Relaxed structures: Sr2AuGe3

In Sr2AuGe3, one Ge atom in 12 (site 2 of 2) was replaced by Zn, Ga or Pb. All runs used one cell of 24 atoms, in which the atoms and the lattice relaxed.

Sr2AuGe3 (Fmmm), relaxed in r2SCAN:
{"group": "Fmmm", "cell": {"a": 8.655, "b": 9.285, "c": 14.954}, "sites": [["Au", "8i", 0, 0, 0.3337], ["Ge", "8i", 0, 0, 0.1651], ["Ge", "16n", 0.2483, 0, 0.0824], ["Sr", "8f", 0.25, 0.25, 0.25], ["Sr", "8h", 0, 0.2482, 0]]}

Sr2AuGe3 (Fmmm), relaxed in PBEsol:
{"group": "Fmmm", "cell": {"a": 8.618, "b": 9.139, "c": 14.881}, "sites": [["Au", "8i", 0, 0, 0.3336], ["Ge", "8i", 0, 0, 0.1654], ["Ge", "16n", 0.2488, 0, 0.0827], ["Sr", "8f", 0.25, 0.25, 0.25], ["Sr", "8h", 0, 0.2481, 0]]}

Sr2AuGe3 (Fmmm), relaxed in HSE06:
{"group": "Fmmm", "cell": {"a": 8.648, "b": 9.331, "c": 14.952}, "sites": [["Au", "8i", 0, 0, 0.3337], ["Ge", "8i", 0, 0, 0.1649], ["Ge", "16n", 0.2481, 0, 0.0823], ["Sr", "8f", 0.25, 0.25, 0.25], ["Sr", "8h", 0, 0.2473, 0]]}

Zn substituting for Ge (site 2 of 2) in Sr2AuGe3 (Fmmm), 1 in 12, relaxed in r2SCAN:
24
Lattice="-8.6567 0 -0.0077 -0.0066 -4.6044 -7.5341 0.0066 -4.6044 7.5341" pbc="T T T"
Zn -6.536 -4.604 -6.319
Ge -2.15 -4.604 -6.28
Ge -8.611 -4.604 -5.061
Au -4.362 -4.604 -5.034
Sr -2.155 -6.89 -3.78
Sr -2.155 -2.319 -3.78
Sr -6.487 -6.895 -3.746
Sr -6.487 -2.314 -3.746
Ge -4.332 -4.604 -2.493
Au -0.028 -4.604 -2.519
Ge -6.486 -4.604 -1.238
Ge -2.198 -4.604 -1.221
Sr -4.333 -6.931 -0.013
Sr -0.016 -6.901 -0.01
Sr -4.333 -2.277 -0.013
Sr -0.016 -2.308 -0.01
Ge -6.469 -4.604 1.235
Ge -2.191 -4.604 1.235
Ge -4.318 -4.604 2.482
Au -0.006 -4.604 2.512
Ge -8.627 -4.604 5.023
Au -4.324 -4.604 5.01
Ge -6.499 -4.604 6.325
Ge -2.121 -4.604 6.289

Zn substituting for Ge (site 2 of 2) in Sr2AuGe3 (Fmmm), 1 in 12, relaxed in PBEsol:
24
Lattice="-8.6129 0 -0.0075 -0.0065 -4.5324 -7.4953 0.0065 -4.5324 7.4953" pbc="T T T"
Zn -6.498 -4.532 -6.283
Ge -2.138 -4.532 -6.242
Ge -8.568 -4.532 -5.033
Au -4.331 -4.532 -5.004
Sr -2.144 -6.786 -3.758
Sr -2.144 -2.279 -3.758
Sr -6.455 -6.783 -3.733
Sr -6.455 -2.282 -3.733
Ge -4.311 -4.532 -2.484
Au -0.029 -4.532 -2.506
Ge -6.459 -4.532 -1.236
Ge -2.185 -4.532 -1.22
Sr -4.312 -6.826 -0.01
Sr -0.016 -6.794 -0.011
Sr -0.016 -2.271 -0.011
Sr -4.312 -2.239 -0.01
Ge -6.441 -4.532 1.231
Ge -2.176 -4.532 1.231
Ge -4.298 -4.532 2.474
Au -0.005 -4.532 2.497
Ge -8.579 -4.532 4.993
Au -4.304 -4.532 4.985
Ge -6.464 -4.532 6.291
Ge -2.115 -4.532 6.254

Zn substituting for Ge (site 2 of 2) in Sr2AuGe3 (Fmmm), 1 in 12, relaxed in HSE06:
24
Lattice="-8.6744 0 -0.0075 -0.0064 -4.6166 -7.547 0.0064 -4.6166 7.547" pbc="T T T"
Zn -6.545 -4.617 -6.329
Ge -2.153 -4.617 -6.301
Ge -8.639 -4.617 -5.063
Au -4.354 -4.617 -5.03
Sr -2.159 -6.904 -3.789
Sr -2.159 -2.329 -3.789
Sr -6.504 -6.913 -3.747
Sr -6.504 -2.32 -3.747
Ge -4.343 -4.617 -2.489
Au -0.03 -4.617 -2.514
Ge -6.497 -4.617 -1.236
Ge -2.207 -4.617 -1.217
Sr -4.344 -6.944 -0.017
Sr -0.013 -6.926 -0.009
Sr -4.344 -2.289 -0.017
Sr -0.013 -2.307 -0.009
Ge -6.481 -4.617 1.236
Ge -2.2 -4.617 1.234
Ge -4.325 -4.617 2.48
Au -0.01 -4.617 2.511
Ge -8.651 -4.617 5.029
Au -4.326 -4.617 5.014
Ge -6.51 -4.617 6.322
Ge -2.12 -4.617 6.301

Ga substituting for Ge (site 2 of 2) in Sr2AuGe3 (Fmmm), 1 in 12, relaxed in r2SCAN:
24
Lattice="-8.6662 0 -0.0037 -0.0032 -4.6271 -7.4987 0.0032 -4.6271 7.4987" pbc="T T T"
Ga -6.521 -4.627 -6.265
Ge -2.157 -4.627 -6.243
Ge -8.643 -4.627 -5.046
Au -4.362 -4.627 -5.015
Sr -2.159 -6.928 -3.752
Sr -2.159 -2.327 -3.752
Sr -6.493 -6.945 -3.732
Sr -6.493 -2.31 -3.732
Ge -4.332 -4.627 -2.485
Au -0.011 -4.627 -2.509
Ge -6.487 -4.627 -1.24
Ge -2.19 -4.627 -1.225
Sr -4.326 -6.944 -0.006
Sr -0.019 -6.939 -0.013
Sr -4.326 -2.31 -0.006
Sr -0.019 -2.315 -0.013
Ge -6.479 -4.627 1.227
Ge -2.189 -4.627 1.235
Ge -4.326 -4.627 2.477
Au -0.003 -4.627 2.494
Ge -8.653 -4.627 5.009
Au -4.331 -4.627 5
Ge -6.514 -4.627 6.29
Ge -2.143 -4.627 6.265

Ga substituting for Ge (site 2 of 2) in Sr2AuGe3 (Fmmm), 1 in 12, relaxed in PBEsol:
24
Lattice="-8.622 0 -0.0033 -0.0029 -4.5558 -7.4635 0.0029 -4.5558 7.4635" pbc="T T T"
Ga -6.482 -4.556 -6.232
Ge -2.147 -4.556 -6.212
Ge -8.599 -4.556 -5.016
Au -4.331 -4.556 -4.986
Sr -6.461 -6.836 -3.717
Sr -2.148 -6.822 -3.734
Sr -6.461 -2.276 -3.717
Sr -2.148 -2.289 -3.734
Ge -4.311 -4.556 -2.476
Au -0.012 -4.556 -2.497
Ge -6.46 -4.556 -1.237
Ge -2.176 -4.556 -1.223
Sr -4.306 -6.837 -0.005
Sr -0.019 -6.834 -0.012
Sr -4.306 -2.274 -0.005
Sr -0.019 -2.278 -0.012
Ge -6.451 -4.556 1.225
Ge -2.174 -4.556 1.232
Ge -4.306 -4.556 2.469
Au -0.003 -4.556 2.482
Ge -8.608 -4.556 4.982
Au -4.309 -4.556 4.975
Ge -2.136 -4.556 6.232
Ge -6.477 -4.556 6.256

Ga substituting for Ge (site 2 of 2) in Sr2AuGe3 (Fmmm), 1 in 12, relaxed in HSE06:
24
Lattice="-8.676 0 -0.0033 -0.0029 -4.6423 -7.5054 0.0029 -4.6423 7.5054" pbc="T T T"
Ga -6.528 -4.642 -6.269
Ge -2.158 -4.642 -6.252
Ge -8.657 -4.642 -5.052
Au -4.36 -4.642 -5.015
Sr -2.161 -6.948 -3.756
Sr -2.161 -2.337 -3.756
Sr -6.501 -6.967 -3.733
Sr -6.501 -2.317 -3.733
Ge -4.337 -4.642 -2.48
Au -0.012 -4.642 -2.509
Ge -6.492 -4.642 -1.239
Ge -2.196 -4.642 -1.223
Sr -4.332 -6.961 -0.007
Sr -0.019 -6.968 -0.014
Sr -4.332 -2.323 -0.007
Sr -0.019 -2.317 -0.014
Ge -6.484 -4.642 1.227
Ge -2.195 -4.642 1.234
Ge -4.332 -4.642 2.474
Au -0.005 -4.642 2.495
Ge -8.665 -4.642 5.015
Au -4.333 -4.642 5.002
Ge -6.521 -4.642 6.293
Ge -2.143 -4.642 6.272

Pb substituting for Ge (site 2 of 2) in Sr2AuGe3 (Fmmm), 1 in 12, relaxed in r2SCAN:
24
Lattice="-8.7491 0 0.0049 0.0042 -4.6601 -7.5695 -0.0042 -4.6601 7.5695" pbc="T T T"
Pb -6.537 -4.66 -6.304
Ge -2.17 -4.66 -6.342
Ge -0.123 -4.66 -4.994
Au -4.189 -4.66 -4.912
Sr -6.565 -6.999 -3.758
Sr -6.565 -2.321 -3.758
Au -0.011 -4.66 -2.478
Ge -4.379 -4.66 -2.44
Ge -6.564 -4.66 -1.231
Ge -2.208 -4.66 -1.227
Sr -4.345 -6.956 -0.013
Sr -0.037 -6.994 -0.024
Sr -4.345 -2.364 -0.013
Sr -0.037 -2.327 -0.024
Ge -2.211 -4.66 1.248
Ge -6.553 -4.66 1.253
Ge -4.377 -4.66 2.484
Au -0.008 -4.66 2.481
Sr -2.19 -6.97 3.795
Sr -2.19 -2.351 3.795
Au -4.348 -4.66 5.019
Ge -0.024 -4.66 5.011
Ge -6.587 -4.66 6.166
Ge -2.178 -4.66 6.31

Pb substituting for Ge (site 2 of 2) in Sr2AuGe3 (Fmmm), 1 in 12, relaxed in PBEsol:
24
Lattice="-8.7171 0 0.0055 0.0048 -4.5835 -7.5276 -0.0048 -4.5835 7.5276" pbc="T T T"
Pb -6.516 -4.584 -6.27
Ge -2.166 -4.584 -6.305
Ge -0.121 -4.584 -4.962
Au -4.182 -4.584 -4.889
Sr -6.539 -6.881 -3.735
Sr -6.539 -2.286 -3.735
Au -0.01 -4.584 -2.464
Ge -4.363 -4.584 -2.428
Ge -6.543 -4.584 -1.225
Ge -2.195 -4.584 -1.225
Sr -0.04 -6.877 -0.025
Sr -4.326 -6.843 -0.013
Sr -4.326 -2.324 -0.013
Sr -0.04 -2.29 -0.025
Ge -2.196 -4.584 1.246
Ge -6.535 -4.584 1.252
Ge -4.361 -4.584 2.472
Au -0.007 -4.584 2.473
Sr -2.183 -6.856 3.774
Sr -2.183 -2.311 3.774
Au -4.331 -4.584 4.988
Ge -0.023 -4.584 4.984
Ge -6.555 -4.584 6.129
Ge -2.174 -4.584 6.271

Pb substituting for Ge (site 2 of 2) in Sr2AuGe3 (Fmmm), 1 in 12, relaxed in HSE06:
24
Lattice="-8.7419 0 0.0048 0.0041 -4.6834 -7.5667 -0.0041 -4.6834 7.5667" pbc="T T T"
Pb -6.532 -4.683 -6.305
Ge -2.167 -4.683 -6.341
Ge -0.116 -4.683 -4.999
Au -4.19 -4.683 -4.914
Sr -6.559 -7.034 -3.756
Sr -6.559 -2.332 -3.756
Au -0.012 -4.683 -2.478
Ge -4.375 -4.683 -2.436
Ge -6.555 -4.683 -1.228
Ge -2.208 -4.683 -1.224
Sr -4.342 -6.981 -0.013
Sr -0.037 -7.037 -0.024
Sr -4.342 -2.385 -0.013
Sr -0.037 -2.33 -0.024
Ge -6.546 -4.683 1.249
Ge -2.211 -4.683 1.245
Ge -4.373 -4.683 2.479
Au -0.008 -4.683 2.482
Sr -2.188 -7.006 3.793
Sr -2.188 -2.361 3.793
Au -4.345 -4.683 5.015
Ge -0.026 -4.683 5.016
Ge -6.583 -4.683 6.171
Ge -2.175 -4.683 6.311
